Relaxed crystal structures

Zr2TiN4 (Fd-3m), relaxed in r2SCAN:
{"group": "Fd-3m", "origin": 2, "cell": {"a": 8.942}, "sites": [["Ti", "8a", 0.125, 0.125, 0.125], ["Zr", "16d", 0.5, 0.5, 0.5], ["N", "32e", 0.253, 0.253, 0.253]]}

Ti2N (Fd-3m), relaxed in r2SCAN:
{"group": "Fd-3m", "origin": 2, "cell": {"a": 8.4}, "sites": [["Ti", "32e", 0.2475, 0.2475, 0.2475], ["N", "16c", 0, 0, 0]]}

Zr5TiN4 (Cm), relaxed in r2SCAN:
{"group": "Cm", "cell": {"a": 5.517, "b": 9.698, "c": 5.503, "beta": 107.2}, "sites": [["Zr", "2a", 0.257, 0, 0.257], ["Ti", "2a", 0.7047, 0, 0.7247], ["Zr", "4b", 0.2464, 0.3396, 0.2535], ["Zr", "4b", 0.7315, 0.3395, 0.7423], ["N", "2a", -0.0025, 0.5, -0.0094], ["N", "2a", -0.0174, 0, 0.5067], ["N", "4b", -0.0048, 0.3378, 0.5056]]}

Ti8C4H (R-3m), relaxed in r2SCAN:
{"group": "R-3m", "cell": {"a": 6.099, "c": 14.938}, "sites": [["Ti", "6c", 0, 0, 0.2562], ["Ti", "18h", 0.1761, 0.8239, 0.0814], ["C", "3b", 0, 0, 0.5], ["C", "9e", 0.5, 0, 0], ["H", "3a", 0, 0, 0]]}

Ti9N10 (P-4), relaxed in r2SCAN:
{"group": "P-4", "cell": {"a": 9.455, "c": 8.431}, "sites": [["Ti", "4h", 0.1417, 0.0471, 0.6402], ["Ti", "4h", 0.3437, 0.9529, 0.3665], ["Ti", "4h", 0.3398, 0.9513, 0.8827], ["Ti", "4h", 0.2434, 0.246, 0.3677], ["Ti", "4h", 0.2394, 0.2442, 0.8818], ["Ti", "4h", 0.4386, 0.152, 0.1241], ["Ti", "4h", 0.4457, 0.1513, 0.6263], ["Ti", "4h", 0.5454, 0.3489, 0.3756], ["Ti", "4h", 0.5422, 0.3518, 0.8748], ["N", "4h", 0.1704, 0.0573, 0.8614], ["N", "4h", 0.1503, 0.0505, 0.3833], ["N", "4h", 0.3585, 0.9468, 0.1252], ["N", "4h", 0.3509, 0.9506, 0.6245], ["N", "4h", 0.2498, 0.2592, 0.1249], ["N", "4h", 0.2484, 0.2511, 0.6247], ["N", "4h", 0.4483, 0.1487, 0.3751], ["N", "4h", 0.4482, 0.1499, 0.8747], ["N", "4h", 0.5478, 0.3469, 0.1247], ["N", "4h", 0.5497, 0.3479, 0.6253]]}

Ti36N43 (R3), relaxed in r2SCAN:
{"group": "R3", "cell": {"a": 19.544, "c": 7.285}, "sites": [["Ti", "9b", 0.9269, 0.8027, 0.3298], ["Ti", "9b", 0.0815, 0.2042, 0.6632], ["Ti", "9b", 0.8448, 0.5967, 0.6772], ["Ti", "9b", 0.1563, 0.4009, 0.3434], ["Ti", "9b", 0.7646, 0.3949, -0.0125], ["Ti", "9b", 0.6872, 0.1971, 0.3382], ["Ti", "9b", 0.3091, 0.8017, 0.6666], ["Ti", "9b", 0.6087, 0.9873, 0.6644], ["Ti", "9b", 0.3892, 0.0083, 0.3311], ["Ti", "9b", 0.2181, 0.9851, 0.3327], ["Ti", "9b", 0.7707, 0.0145, 0.6744], ["Ti", "9b", 0.6955, 0.8156, -0.0087], ["N", "3a", 0, 0, 0.5354], ["N", "9b", 0.9548, 0.8841, 0.1553], ["N", "9b", 0.0411, 0.1066, 0.8266], ["N", "9b", 0.884, 0.6975, 0.5017], ["N", "9b", 0.1123, 0.3004, 0.4944], ["N", "9b", 0.8105, 0.4986, 0.84], ["N", "9b", 0.1917, 0.4987, 0.1721], ["N", "9b", 0.6563, 0.096, 0.5072], ["N", "9b", 0.3493, 0.9076, 0.4991], ["N", "9b", 0.4163, 0.489, 0.5055], ["N", "9b", 0.5865, 0.5155, 0.5051], ["N", "9b", 0.3429, 0.291, 0.8326], ["N", "9b", 0.6587, 0.7133, 0.1663], ["N", "9b", 0.8794, 0.0763, 0.8274], ["N", "9b", 0.1274, 0.9215, 0.1593]]}

Ti36N43H (R3), no spin, relaxed in r2SCAN:
{"group": "R3", "cell": {"a": 19.529, "c": 7.283}, "sites": [["Ti", "9b", 0.9264, 0.8025, 0.3298], ["Ti", "9b", 0.081, 0.2036, 0.6626], ["Ti", "9b", 0.8443, 0.5962, 0.677], ["Ti", "9b", 0.1561, 0.4007, 0.3436], ["Ti", "9b", 0.767, 0.3965, -0.0087], ["Ti", "9b", 0.6878, 0.1976, 0.34], ["Ti", "9b", 0.3096, 0.8021, 0.6687], ["Ti", "9b", 0.6088, 0.9874, 0.6645], ["Ti", "9b", 0.3894, 0.0081, 0.3315], ["Ti", "9b", 0.2186, 0.9851, 0.3334], ["Ti", "9b", 0.771, 0.0148, 0.6749], ["Ti", "9b", 0.6955, 0.8154, -0.0086], ["N", "3a", 0, 0, 0.5172], ["N", "9b", 0.9551, 0.885, 0.1572], ["N", "9b", 0.0404, 0.1049, 0.8253], ["N", "9b", 0.8839, 0.6973, 0.5019], ["N", "9b", 0.1125, 0.3005, 0.4956], ["N", "9b", 0.81, 0.4982, 0.84], ["N", "9b", 0.192, 0.4992, 0.1725], ["N", "9b", 0.6559, 0.0959, 0.5075], ["N", "9b", 0.3493, 0.9074, 0.4996], ["N", "9b", 0.416, 0.4893, 0.5059], ["N", "9b", 0.586, 0.515, 0.5048], ["N", "9b", 0.3429, 0.2912, 0.8329], ["N", "9b", 0.6588, 0.7134, 0.1666], ["N", "9b", 0.8792, 0.0764, 0.8272], ["N", "9b", 0.1269, 0.9216, 0.1595], ["H", "3a", 0, 0, 0.3762]]}

Ti5N6 (P3), relaxed in r2SCAN:
{"group": "P3", "cell": {"a": 7.881, "c": 14.573}, "sites": [["Ti", "3d", 0.424, 0.1417, 0], ["Ti", "3d", 0.591, 0.8584, 0.0036], ["Ti", "1b", "1/3", "2/3", 0.1612], ["Ti", "3d", 0.91, 0.5356, 0.1631], ["Ti", "1c", "2/3", "1/3", 0.3363], ["Ti", "3d", 0.2305, 0.1869, 0.3268], ["Ti", "3d", 0.0939, 0.4672, 0.3279], ["Ti", "3d", 0.4143, 0.1436, 0.4997], ["Ti", "3d", 0.5695, 0.858, 0.5019], ["Ti", "3d", 0.7594, 0.8173, 0.6618], ["Ti", "3d", 0.9041, 0.5175, 0.67], ["Ti", "3d", 0.2416, 0.1847, 0.8356], ["Ti", "3d", 0.0925, 0.4846, 0.8288], ["N", "3d", 0.2719, 0.2134, 0.0767], ["N", "1a", 0, 0, 0.2678], ["N", "1c", "2/3", "1/3", 0.0819], ["N", "3d", 0.0974, 0.4871, 0.0786], ["N", "3d", 0.4362, 0.1508, 0.2546], ["N", "3d", 0.5664, 0.8596, 0.2518], ["N", "1b", "1/3", "2/3", 0.4152], ["N", "3d", 0.7516, 0.8005, 0.4142], ["N", "3d", 0.9076, 0.5246, 0.4162], ["N", "1c", "2/3", "1/3", 0.5824], ["N", "3d", 0.2478, 0.1983, 0.5847], ["N", "3d", 0.0871, 0.4683, 0.5789], ["N", "1a", 0, 0, 0.7488], ["N", "3d", 0.4187, 0.1344, 0.7462], ["N", "3d", 0.582, 0.8665, 0.7506], ["N", "1b", "1/3", "2/3", 0.9109], ["N", "3d", 0.7508, 0.7976, 0.9114], ["N", "3d", 0.9165, 0.5369, 0.9158]]}

Ti36N42H (P3), no spin, relaxed in r2SCAN:
{"group": "P3", "cell": {"a": 7.894, "c": 14.58}, "sites": [["Ti", "3d", 0.4237, 0.1429, 0], ["Ti", "3d", 0.5895, 0.8561, 0.0037], ["Ti", "1b", "1/3", "2/3", 0.1641], ["Ti", "3d", 0.9121, 0.5322, 0.1623], ["Ti", "1c", "2/3", "1/3", 0.3338], ["Ti", "3d", 0.2413, 0.1961, 0.3241], ["Ti", "3d", 0.0949, 0.4666, 0.3325], ["Ti", "3d", 0.4272, 0.152, 0.5008], ["Ti", "3d", 0.5586, 0.8524, 0.5028], ["Ti", "3d", 0.7495, 0.8139, 0.6661], ["Ti", "3d", 0.9021, 0.5223, 0.6693], ["Ti", "3d", 0.2404, 0.1836, 0.8376], ["Ti", "3d", 0.09, 0.4864, 0.829], ["Ti", "1a", 0, 0, 0.4955], ["N", "3d", 0.2727, 0.2149, 0.0776], ["N", "1a", 0, 0, 0.2581], ["N", "1c", "2/3", "1/3", 0.0821], ["N", "3d", 0.0973, 0.4863, 0.0792], ["N", "3d", 0.4352, 0.1526, 0.2543], ["N", "3d", 0.5643, 0.8605, 0.2517], ["N", "1b", "1/3", "2/3", 0.4147], ["N", "3d", 0.7652, 0.8114, 0.4155], ["N", "3d", 0.9074, 0.5234, 0.416], ["N", "1c", "2/3", "1/3", 0.5834], ["N", "3d", 0.2385, 0.1906, 0.5824], ["N", "3d", 0.0866, 0.4677, 0.5801], ["N", "1a", 0, 0, 0.7488], ["N", "3d", 0.4186, 0.1341, 0.7466], ["N", "3d", 0.5816, 0.8643, 0.7518], ["N", "1b", "1/3", "2/3", 0.9128], ["N", "3d", 0.7517, 0.7993, 0.9124], ["N", "3d", 0.9162, 0.5364, 0.9162], ["H", "1a", 0, 0, 0.1876]]}

Ti6N7 (P3), no spin, relaxed in r2SCAN:
{"group": "P3", "cell": {"a": 7.897, "c": 14.582}, "sites": [["Ti", "3d", 0.4238, 0.143, 0], ["Ti", "3d", 0.5902, 0.8563, 0.0036], ["Ti", "1b", "1/3", "2/3", 0.1626], ["Ti", "3d", 0.9122, 0.532, 0.1618], ["Ti", "1c", "2/3", "1/3", 0.3331], ["Ti", "3d", 0.2335, 0.1885, 0.321], ["Ti", "3d", 0.0961, 0.4682, 0.3325], ["Ti", "3d", 0.4266, 0.1533, 0.5011], ["Ti", "3d", 0.5582, 0.852, 0.5025], ["Ti", "3d", 0.7485, 0.814, 0.666], ["Ti", "3d", 0.9017, 0.522, 0.6686], ["Ti", "3d", 0.2401, 0.1834, 0.8378], ["Ti", "3d", 0.0891, 0.4868, 0.829], ["Ti", "1a", 0, 0, 0.4965], ["N", "3d", 0.274, 0.2159, 0.077], ["N", "1a", 0, 0, 0.2643], ["N", "1c", "2/3", "1/3", 0.0821], ["N", "3d", 0.0976, 0.4866, 0.0792], ["N", "3d", 0.4364, 0.1529, 0.2546], ["N", "3d", 0.5631, 0.8606, 0.2521], ["N", "1b", "1/3", "2/3", 0.4145], ["N", "3d", 0.7641, 0.8103, 0.416], ["N", "3d", 0.9069, 0.5232, 0.4161], ["N", "1c", "2/3", "1/3", 0.5831], ["N", "3d", 0.2383, 0.1905, 0.5825], ["N", "3d", 0.0864, 0.4675, 0.58], ["N", "1a", 0, 0, 0.7484], ["N", "3d", 0.4183, 0.1336, 0.7463], ["N", "3d", 0.5817, 0.8645, 0.7517], ["N", "1b", "1/3", "2/3", 0.9122], ["N", "3d", 0.7519, 0.7996, 0.912], ["N", "3d", 0.9163, 0.5361, 0.9157]]}

ZrTi35N42 (P1), relaxed in r2SCAN:
{"group": "P1", "cell": {"a": 7.932, "b": 7.917, "c": 14.626, "alpha": 89.89, "beta": 89.88, "gamma": 120.16}, "sites": [["Zr", "1a", 0.2561, 0.4028, 0.0048], ["Ti", "1a", 0.5922, 0.8572, 0.0043], ["Ti", "1a", 0.1412, 0.7345, 0.0046], ["Ti", "1a", 0.4241, 0.1394, 0.001], ["Ti", "1a", 0.8434, 0.2807, -0.004], ["Ti", "1a", 0.7194, 0.5783, 0.0003], ["Ti", "1a", 0.3374, 0.6725, 0.1652], ["Ti", "1a", 0.9135, 0.5366, 0.163], ["Ti", "1a", 0.4728, 0.3791, 0.1638], ["Ti", "1a", 0.6251, 0.0901, 0.1622], ["Ti", "1a", 0.6683, 0.3345, 0.3338], ["Ti", "1a", 0.2349, 0.1901, 0.322], ["Ti", "1a", 0.8127, 0.0458, 0.3217], ["Ti", "1a", 0.9566, 0.7683, 0.3223], ["Ti", "1a", 0.0965, 0.4689, 0.3331], ["Ti", "1a", 0.5329, 0.6285, 0.3332], ["Ti", "1a", 0.3734, 0.9057, 0.3334], ["Ti", "1a", 0.4264, 0.1534, 0.5011], ["Ti", "1a", 0.8466, 0.2732, 0.5011], ["Ti", "1a", 0.727, 0.5736, 0.501], ["Ti", "1a", 0.558, 0.8519, 0.5029], ["Ti", "1a", 0.148, 0.706, 0.5025], ["Ti", "1a", 0.2937, 0.4421, 0.5025], ["Ti", "1a", 0.7477, 0.8132, 0.6655], ["Ti", "1a", 0.1844, 0.9328, 0.6654], ["Ti", "1a", 0.0646, 0.2508, 0.665], ["Ti", "1a", 0.9002, 0.5212, 0.668], ["Ti", "1a", 0.4774, 0.3801, 0.6675], ["Ti", "1a", 0.6184, 0.0968, 0.6682], ["Ti", "1a", 0.2425, 0.1787, 0.8341], ["Ti", "1a", 0.8136, 0.0517, 0.836], ["Ti", "1a", 0.9412, 0.7572, 0.8371], ["Ti", "1a", 0.0853, 0.4834, 0.8268], ["Ti", "1a", 0.512, 0.5996, 0.8278], ["Ti", "1a", 0.3956, 0.907, 0.8288], ["Ti", "1a", 0, -0.0001, 0.4963], ["N", "1a", 0.281, 0.203, 0.0835], ["N", "1a", 0.786, 0.062, 0.0755], ["N", "1a", 0.941, 0.7288, 0.0766], ["N", "1a", 0.0014, 0.0016, 0.2655], ["N", "1a", 0.6683, 0.3347, 0.0825], ["N", "1a", 0.0911, 0.4926, 0.0828], ["N", "1a", 0.5178, 0.6145, 0.082], ["N", "1a", 0.3913, 0.9017, 0.0793], ["N", "1a", 0.4388, 0.1541, 0.2565], ["N", "1a", 0.8483, 0.2851, 0.2551], ["N", "1a", 0.7179, 0.5652, 0.2563], ["N", "1a", 0.5645, 0.8625, 0.2526], ["N", "1a", 0.1409, 0.7046, 0.2529], ["N", "1a", 0.2993, 0.4385, 0.2532], ["N", "1a", 0.3339, 0.6674, 0.4149], ["N", "1a", 0.7645, 0.8111, 0.4165], ["N", "1a", 0.1903, 0.9545, 0.4165], ["N", "1a", 0.047, 0.2367, 0.4163], ["N", "1a", 0.9078, 0.5238, 0.4166], ["N", "1a", 0.4774, 0.3843, 0.4166], ["N", "1a", 0.6168, 0.0937, 0.4167], ["N", "1a", 0.666, 0.3326, 0.5828], ["N", "1a", 0.2379, 0.1902, 0.582], ["N", "1a", 0.809, 0.0472, 0.5822], ["N", "1a", 0.9518, 0.7612, 0.5821], ["N", "1a", 0.0858, 0.4669, 0.5796], ["N", "1a", 0.5322, 0.6182, 0.5796], ["N", "1a", 0.3804, 0.9131, 0.5797], ["N", "1a", -0.0009, -0.0017, 0.7474], ["N", "1a", 0.4171, 0.1317, 0.7456], ["N", "1a", 0.8644, 0.2831, 0.7449], ["N", "1a", 0.7143, 0.5805, 0.7456], ["N", "1a", 0.5788, 0.8612, 0.7505], ["N", "1a", 0.1334, 0.7155, 0.7509], ["N", "1a", 0.2813, 0.4163, 0.7506], ["N", "1a", 0.3316, 0.6656, 0.911], ["N", "1a", 0.7499, 0.7978, 0.9111], ["N", "1a", 0.2, 0.9509, 0.9113], ["N", "1a", 0.0363, 0.2422, 0.9073], ["N", "1a", 0.9152, 0.5366, 0.9158], ["N", "1a", 0.4648, 0.3759, 0.9134], ["N", "1a", 0.6179, 0.0814, 0.9151]]}

Ti5N6 (P3), relaxed in revTPSS:
{"group": "P3", "cell": {"a": 7.875, "c": 14.561}, "sites": [["Ti", "3d", 0.4241, 0.1425, 0], ["Ti", "3d", 0.589, 0.8581, 0.0038], ["Ti", "1b", "1/3", "2/3", 0.1626], ["Ti", "3d", 0.9096, 0.535, 0.1639], ["Ti", "1c", "2/3", "1/3", 0.3364], ["Ti", "3d", 0.2302, 0.1863, 0.3284], ["Ti", "3d", 0.0938, 0.4687, 0.3293], ["Ti", "3d", 0.4168, 0.1441, 0.5004], ["Ti", "3d", 0.5701, 0.8573, 0.5023], ["Ti", "3d", 0.7598, 0.8164, 0.6628], ["Ti", "3d", 0.9042, 0.5181, 0.6703], ["Ti", "3d", 0.2405, 0.1852, 0.836], ["Ti", "3d", 0.0926, 0.4838, 0.8294], ["N", "3d", 0.27, 0.2122, 0.0776], ["N", "1a", 0, 0, 0.2669], ["N", "1c", "2/3", "1/3", 0.0827], ["N", "3d", 0.097, 0.4851, 0.0802], ["N", "3d", 0.4351, 0.1494, 0.2542], ["N", "3d", 0.5672, 0.8589, 0.2518], ["N", "1b", "1/3", "2/3", 0.4157], ["N", "3d", 0.7543, 0.8029, 0.4154], ["N", "3d", 0.9077, 0.5244, 0.4166], ["N", "1c", "2/3", "1/3", 0.5829], ["N", "3d", 0.2453, 0.1964, 0.5849], ["N", "3d", 0.0887, 0.4704, 0.5804], ["N", "1a", 0, 0, 0.7494], ["N", "3d", 0.4206, 0.1365, 0.7475], ["N", "3d", 0.5797, 0.8639, 0.7508], ["N", "1b", "1/3", "2/3", 0.9134], ["N", "3d", 0.753, 0.8003, 0.9127], ["N", "3d", 0.9141, 0.5337, 0.9162]]}

Ti5N6 (C2/m), relaxed in r2SCAN:
{"group": "C2/m", "cell": {"a": 5.142, "b": 8.892, "c": 5.122, "beta": 109.43}, "sites": [["Ti", "4g", 0, 0.3325, 0], ["Ti", "2d", 0, 0.5, 0.5], ["Ti", "4h", 0, 0.16, 0.5], ["N", "4i", 0.7397, 0, 0.2557], ["N", "8j", 0.2601, 0.173, 0.2577]]}

Ti5N6 (Cmcm), relaxed in r2SCAN:
{"group": "Cmcm", "cell": {"a": 2.896, "b": 9.771, "c": 15.118}, "sites": [["Ti", "8f", 0, 0.3664, 0.0463], ["Ti", "8f", 0, 0.105, 0.1375], ["Ti", "4c", 0, 0.8584, 0.25], ["N", "4a", 0, 0, 0], ["N", "8f", 0, 0.7298, 0.084], ["N", "8f", 0, 0.46, 0.1663], ["N", "4c", 0, 0.2062, 0.25]]}
